Relaxed surfaces of Ti5VC6 (C2/m)

Miller indices refer to the conventional cell with roughly a = 5.3 Å, b = 9.1 Å, c = 5.3 Å, beta = 109.5°. A slab's termination, or an adsorbate's site, needn't be the most stable one. Unless it was free, the lattice is the bulk crystal's, which may come from another functional.

A (131) slab (24 C, 20 Ti and 4 V atoms), relaxed in RPBE:
48
Lattice="6.8405 0 0 -2.7379 8.2088 0 0 0 21.2465" pbc="T T F"
C 4.104 1.367 7.349
C 1.368 2.738 7.306
C -1.382 4.146 7.341
C 2.777 5.49 7.339
C -0.044 6.827 7.334
C 4.107 8.169 7.343
Ti 2.046 0.672 7.448
Ti 6.15 2.051 7.446
Ti 3.424 3.432 7.449
Ti 0.671 4.797 7.459
Ti 2.06 7.52 7.453
V 4.784 6.155 7.558
C 2.078 0.696 9.531
C 6.128 2.045 9.531
C 3.423 3.392 9.536
C 4.786 6.156 9.512
C 2.04 7.551 9.534
Ti -0.003 0.015 9.562
V 4.096 1.372 9.564
Ti 1.365 2.736 9.556
Ti 5.474 4.091 9.564
C 0.683 4.788 9.563
Ti 2.721 5.466 9.568
Ti 0.008 6.846 9.567
C 6.837 0.003 11.734
Ti 2.063 0.692 11.679
C 4.1 1.37 11.684
Ti 6.15 2.067 11.682
C 1.36 2.766 11.711
Ti 3.418 3.422 11.69
C -1.345 4.113 11.716
V 0.687 4.787 11.683
C 2.705 5.463 11.715
Ti 4.786 6.143 11.684
C 0.005 6.816 11.712
Ti 2.037 7.521 11.68
V 0 0.003 13.689
Ti 4.113 1.361 13.787
Ti 1.36 2.727 13.797
Ti -1.367 4.108 13.801
Ti 2.737 5.487 13.799
Ti -0.015 6.847 13.794
C 2.006 0.668 13.907
C 6.166 2.013 13.905
C 3.416 3.421 13.94
C 0.68 4.792 13.897
C -2.061 6.198 13.904
C 2.089 7.54 13.912

A (131) slab with N added as an adsorbate (24 C, 1 N, 20 Ti and 4 V atoms), relaxed in RPBE with the first 24 atoms held:
49
Lattice="6.8405 0 0 -2.7379 8.2088 0 0 0 21.2465" pbc="T T F"
C 4.104 1.367 6.099
C 1.368 2.738 6.056
C -1.382 4.146 6.091
C 2.777 5.49 6.089
C -0.044 6.827 6.084
C 4.107 8.169 6.093
Ti 2.046 0.672 6.198
Ti 6.15 2.051 6.196
Ti 3.424 3.432 6.199
Ti 0.671 4.797 6.209
Ti 2.06 7.52 6.203
V 4.784 6.155 6.308
Ti -0.003 0.015 8.312
C 2.078 0.696 8.281
V 4.096 1.372 8.314
C 6.128 2.045 8.281
Ti 1.365 2.736 8.306
C 3.423 3.392 8.286
Ti 5.474 4.091 8.314
C 0.683 4.788 8.313
Ti 2.721 5.466 8.318
C 4.786 6.156 8.262
Ti 0.008 6.846 8.317
C 2.04 7.551 8.284
Ti 2.063 0.688 10.426
C 4.103 1.373 10.431
Ti 6.143 2.064 10.429
Ti 3.425 3.421 10.448
Ti 4.788 6.147 10.439
Ti 2.038 7.529 10.426
C 6.83 0.007 10.475
C 1.372 2.746 10.48
C -1.36 4.103 10.479
V 0.689 4.788 10.522
C 2.721 5.472 10.478
C -0.003 6.837 10.478
V 6.808 0.019 12.425
Ti 4.117 1.358 12.534
C 0.686 4.789 12.493
C 6.164 1.987 12.649
Ti 1.378 2.647 12.573
Ti 5.421 4.083 12.586
Ti 2.802 5.532 12.567
C 4.74 6.218 12.632
Ti -0.046 6.899 12.579
C 2.102 7.563 12.648
C 2.015 0.673 12.662
C 3.435 3.42 12.699
N 0.459 4.898 13.752

A (131) slab with N added as an adsorbate (24 C, 1 N, 20 Ti and 4 V atoms), relaxed in RPBE with the first 24 atoms held:
49
Lattice="6.8405 0 0 -2.7379 8.2088 0 0 0 21.2465" pbc="T T F"
C 4.104 1.367 6.099
C 1.368 2.738 6.056
C -1.382 4.146 6.091
C 2.777 5.49 6.089
C -0.044 6.827 6.084
C 4.107 8.169 6.093
Ti 2.046 0.672 6.198
Ti 6.15 2.051 6.196
Ti 3.424 3.432 6.199
Ti 0.671 4.797 6.209
Ti 2.06 7.52 6.203
V 4.784 6.155 6.308
Ti -0.003 0.015 8.312
C 2.078 0.696 8.281
V 4.096 1.372 8.314
C 6.128 2.045 8.281
Ti 1.365 2.736 8.306
C 3.423 3.392 8.286
Ti 5.474 4.091 8.314
C 0.683 4.788 8.313
Ti 2.721 5.466 8.318
C 4.786 6.156 8.262
Ti 0.008 6.846 8.317
C 2.04 7.551 8.284
Ti 2.041 0.68 10.423
C 4.079 1.371 10.434
Ti 6.136 2.08 10.419
V 0.7 4.768 10.414
Ti -2.037 6.161 10.434
Ti 2.039 7.523 10.406
C 6.817 0.016 10.472
C 1.36 2.751 10.472
Ti 3.418 3.422 10.452
C -1.341 4.127 10.481
C 2.722 5.462 10.471
C 0.014 6.81 10.453
V 6.666 0.097 12.438
Ti 4.083 1.369 12.545
Ti 0.136 6.758 12.517
Ti 1.35 2.733 12.563
Ti -1.344 4.099 12.566
Ti 2.766 5.468 12.555
C 2.089 7.55 12.636
C 6.114 2.032 12.662
C 3.414 3.42 12.685
C 0.732 4.756 12.671
C 1.946 0.525 12.841
C -1.989 6.337 12.817
N -1.445 7.575 13.574

A (131) slab with N added as an adsorbate (24 C, 1 N, 20 Ti and 4 V atoms), relaxed in RPBE with the first 24 atoms held:
49
Lattice="6.8405 0 0 -2.7379 8.2088 0 0 0 21.2465" pbc="T T F"
C 4.104 1.367 6.099
C 1.368 2.738 6.056
C -1.382 4.146 6.091
C 2.777 5.49 6.089
C -0.044 6.827 6.084
C 4.107 8.169 6.093
Ti 2.046 0.672 6.198
Ti 6.15 2.051 6.196
Ti 3.424 3.432 6.199
Ti 0.671 4.797 6.209
Ti 2.06 7.52 6.203
V 4.784 6.155 6.308
Ti -0.003 0.015 8.312
C 2.078 0.696 8.281
V 4.096 1.372 8.314
C 6.128 2.045 8.281
Ti 1.365 2.736 8.306
C 3.423 3.392 8.286
Ti 5.474 4.091 8.314
C 0.683 4.788 8.313
Ti 2.721 5.466 8.318
C 4.786 6.156 8.262
Ti 0.008 6.846 8.317
C 2.04 7.551 8.284
V 0.684 4.788 10.309
Ti 2.063 0.694 10.427
C 4.099 1.367 10.428
Ti -0.678 2.079 10.439
Ti -2.046 6.136 10.436
Ti 2.032 7.508 10.43
C 6.837 0 10.478
C 1.354 2.786 10.489
Ti 3.398 3.426 10.453
C -1.33 4.114 10.492
C 2.693 5.459 10.491
C 0.008 6.797 10.478
V 4.08 8.206 12.423
Ti 4.132 1.34 12.514
C 6.157 1.991 12.633
Ti 1.387 2.613 12.633
Ti 5.409 4.057 12.582
Ti 2.81 5.525 12.588
Ti -0.046 6.916 12.576
C 2.105 7.552 12.647
C 2.011 0.675 12.683
C 3.48 3.43 12.667
C 4.743 6.202 12.652
C 0.59 5.076 13.515
N 0.929 4.092 14.152

A (10-1) slab (24 C, 20 Ti and 4 V atoms), relaxed in RPBE:
48
Lattice="6.1184 0 0 0 9.1762 0 0 0 21.2431" pbc="T T F"
C 3.065 0 7.312
C 0.031 3.09 7.337
C 3.029 3.095 7.339
C 0.031 6.086 7.337
C 3.029 6.081 7.339
C 6.115 0 7.352
Ti 1.528 1.543 7.448
Ti 4.592 1.532 7.444
Ti 1.528 7.633 7.448
Ti 4.592 7.644 7.444
Ti 4.588 4.588 7.467
V 1.533 4.588 7.555
Ti 3.058 0 9.548
C 1.51 1.507 9.529
C 4.608 1.512 9.527
C 1.532 4.588 9.512
C 1.51 7.669 9.529
C 4.608 7.664 9.527
V 0.006 0 9.558
Ti 3.069 3.045 9.565
Ti 6.11 3.054 9.562
C 4.588 4.588 9.567
Ti 3.069 6.132 9.565
Ti 6.11 6.122 9.562
C 0.003 0 11.676
C 3.059 0 11.732
Ti 1.522 1.544 11.678
Ti 4.599 1.534 11.681
C 3.081 3.081 11.714
C 6.101 3.076 11.716
Ti 1.533 4.588 11.696
V 4.585 4.588 11.686
C 3.081 6.095 11.714
C 6.101 6.1 11.716
Ti 1.522 7.633 11.678
Ti 4.599 7.642 11.681
V 3.058 0 13.688
Ti 0.003 0 13.776
Ti 3.064 3.045 13.795
Ti -0.001 3.056 13.799
Ti -0.001 6.12 13.799
Ti 3.064 6.131 13.795
C 1.562 1.493 13.905
C 4.56 1.498 13.906
C 1.526 4.588 13.931
C 4.595 4.588 13.891
C 1.562 7.683 13.905
C 4.56 7.678 13.906

A (10-1) slab with N added as an adsorbate (24 C, 1 N, 20 Ti and 4 V atoms), relaxed in RPBE with the first 24 atoms held:
49
Lattice="6.1184 0 0 0 9.1762 0 0 0 21.2431" pbc="T T F"
C 3.065 0 6.062
C 6.115 0 6.102
C 0.031 3.09 6.087
C 3.029 3.095 6.089
C 0.031 6.086 6.087
C 3.029 6.081 6.089
Ti 1.528 1.543 6.198
Ti 4.592 1.532 6.194
Ti 4.588 4.588 6.217
Ti 1.528 7.633 6.198
Ti 4.592 7.644 6.194
V 1.533 4.588 6.305
V 0.006 0 8.308
Ti 3.058 0 8.298
C 1.51 1.507 8.279
C 4.608 1.512 8.277
Ti 3.069 3.045 8.315
Ti 6.11 3.054 8.312
C 1.532 4.588 8.262
C 4.588 4.588 8.317
Ti 3.069 6.132 8.315
Ti 6.11 6.122 8.312
C 1.51 7.669 8.279
C 4.608 7.664 8.277
C 0.001 -0.001 10.416
Ti 1.525 1.549 10.435
Ti 4.601 1.534 10.419
Ti 1.533 4.578 10.431
V 4.586 4.573 10.427
Ti 1.523 7.629 10.418
Ti 4.602 7.657 10.409
C 3.059 0.002 10.468
C 3.085 3.086 10.468
C 6.098 3.081 10.471
C 3.075 6.093 10.468
C 6.109 6.098 10.472
V 3.034 0.008 12.428
Ti 3.116 6.193 12.531
Ti 6.065 6.182 12.536
Ti 0.009 9.171 12.514
C 1.578 1.403 12.617
Ti 3.117 3.005 12.582
Ti 6.059 3.011 12.589
C 4.592 4.586 12.624
C 1.564 7.683 12.65
C 4.566 1.493 12.677
C 4.573 7.66 12.657
C 1.533 4.633 12.887
N 1.519 3.752 13.833

A (10-1) slab with N added as an adsorbate (24 C, 1 N, 20 Ti and 4 V atoms), relaxed in RPBE with the first 24 atoms held:
49
Lattice="6.1184 0 0 0 9.1762 0 0 0 21.2431" pbc="T T F"
C 3.065 0 6.062
C 6.115 0 6.102
C 0.031 3.09 6.087
C 3.029 3.095 6.089
C 0.031 6.086 6.087
C 3.029 6.081 6.089
Ti 1.528 1.543 6.198
Ti 4.592 1.532 6.194
Ti 4.588 4.588 6.217
Ti 1.528 7.633 6.198
Ti 4.592 7.644 6.194
V 1.533 4.588 6.305
V 0.006 0 8.308
Ti 3.058 0 8.298
C 1.51 1.507 8.279
C 4.608 1.512 8.277
Ti 3.069 3.045 8.315
Ti 6.11 3.054 8.312
C 1.532 4.588 8.262
C 4.588 4.588 8.317
Ti 3.069 6.132 8.315
Ti 6.11 6.122 8.312
C 1.51 7.669 8.279
C 4.608 7.664 8.277
C 0.008 0 10.419
Ti 1.513 1.539 10.413
Ti 4.602 1.532 10.417
Ti 1.513 7.637 10.413
Ti 4.602 7.644 10.417
C 3.064 0 10.474
C 3.074 3.071 10.469
C 6.106 3.061 10.469
Ti 1.534 4.588 10.455
V 4.6 4.588 10.507
C 3.074 6.105 10.469
C 6.106 6.115 10.469
V 3.089 0 12.425
Ti 6.117 0 12.514
Ti 3.015 2.974 12.538
Ti 3.015 6.202 12.538
C 4.56 1.472 12.648
Ti 0.042 3.005 12.578
C 4.588 4.588 12.579
Ti 0.042 6.171 12.578
C 4.56 7.704 12.648
C 1.559 1.492 12.656
C 1.608 4.588 12.668
C 1.559 7.684 12.656
N 5.142 4.588 13.746

A (10-1) slab with N added as an adsorbate (24 C, 1 N, 20 Ti and 4 V atoms), relaxed in RPBE with the first 24 atoms held:
49
Lattice="6.1184 0 0 0 9.1762 0 0 0 21.2431" pbc="T T F"
C 3.065 0 6.062
C 6.115 0 6.102
C 0.031 3.09 6.087
C 3.029 3.095 6.089
C 0.031 6.086 6.087
C 3.029 6.081 6.089
Ti 1.528 1.543 6.198
Ti 4.592 1.532 6.194
Ti 4.588 4.588 6.217
Ti 1.528 7.633 6.198
Ti 4.592 7.644 6.194
V 1.533 4.588 6.305
V 0.006 0 8.308
Ti 3.058 0 8.298
C 1.51 1.507 8.279
C 4.608 1.512 8.277
Ti 3.069 3.045 8.315
Ti 6.11 3.054 8.312
C 1.532 4.588 8.262
C 4.588 4.588 8.317
Ti 3.069 6.132 8.315
Ti 6.11 6.122 8.312
C 1.51 7.669 8.279
C 4.608 7.664 8.277
C 0.009 0.006 10.442
Ti 1.524 1.537 10.355
Ti 4.6 1.54 10.446
Ti 1.526 4.58 10.447
V 4.588 4.594 10.407
Ti 1.521 7.64 10.423
Ti 4.6 7.637 10.407
C 3.054 0.003 10.472
C 3.071 3.078 10.481
C 6.109 3.07 10.48
C 3.081 6.097 10.454
C 6.099 6.101 10.459
V 3.128 9.097 12.44
Ti 0.004 6.137 12.538
Ti 3.051 6.139 12.529
Ti 6.051 9.13 12.541
C 4.534 1.485 12.641
Ti 3.098 3.137 12.559
Ti 6.043 3.149 12.595
C 1.525 4.617 12.657
C 4.576 4.58 12.678
C 1.562 7.663 12.657
C 4.578 7.684 12.653
C 1.798 1.235 13.285
N 1.038 1.914 13.973
